Computed properties of ScHgInC2 (P-4m2)

ScHgInC2 was modelled from ScZnInC2 (P-4m2; itself a randomly generated crystal) by replacing Zn by Hg.

Method
The geometry is from PBE (GPAW, 550 eV cutoff) under symmetry constraints. Values from the machine-learned potential PET-OMAD-S follow a separate relaxation.

Computing times, on virtual CPUs of a shared server
Method | k-points | One run
PBE (GPAW) | 7×7×5 | 40 s on 2 CPUs
TPSS (VASP) | 7×7×5 | not given
HSE06 (VASP) | 4×4×3 | not given
PET-OMAD-S | n/a | under 1 s on 1 CPU
One run is the wall time to compute the 5-atom cell from scratch, at fixed geometry with those k-points, plus any analysis of its bands, orbitals and charges, which differs between methods.

A machine-learned potential finds that this structure, once disturbed, distorts and gains at least 288 meV per atom. The formation energy's elemental references include diamond-cubic C.

Properties
Property | PBE | PET-OMAD-S
Formation energy (eV/atom) | 0.893 | 0.878
Volume per atom (Å³) | 18.18 | 17.43
Highest TO phonon at Γ (cm⁻¹) | 388 | 430

It has no band gap in PBE.

Stability
At 0 K, PBE finds it unstable, with imaginary vibration at the zone centre (down to 74i cm⁻¹). In PBE it is unstable against its elements.

Structure
The crystal is tetragonal (P-4m2). Its primitive cell in JSON:
{"lattice_angstrom": [[4.0111, 0.0, 0.0], [0.0, 4.0111, 0.0], [0.0, 0.0, 5.6512]], "species": ["C", "C", "Sc", "Hg", "In"], "fractional": [[0.0, 0.5, 0.2793], [0.5, 0.0, 0.7207], [0.5, 0.5, 0.5], [0.0, 0.0, 0.5], [0.0, 0.0, 0.0]]}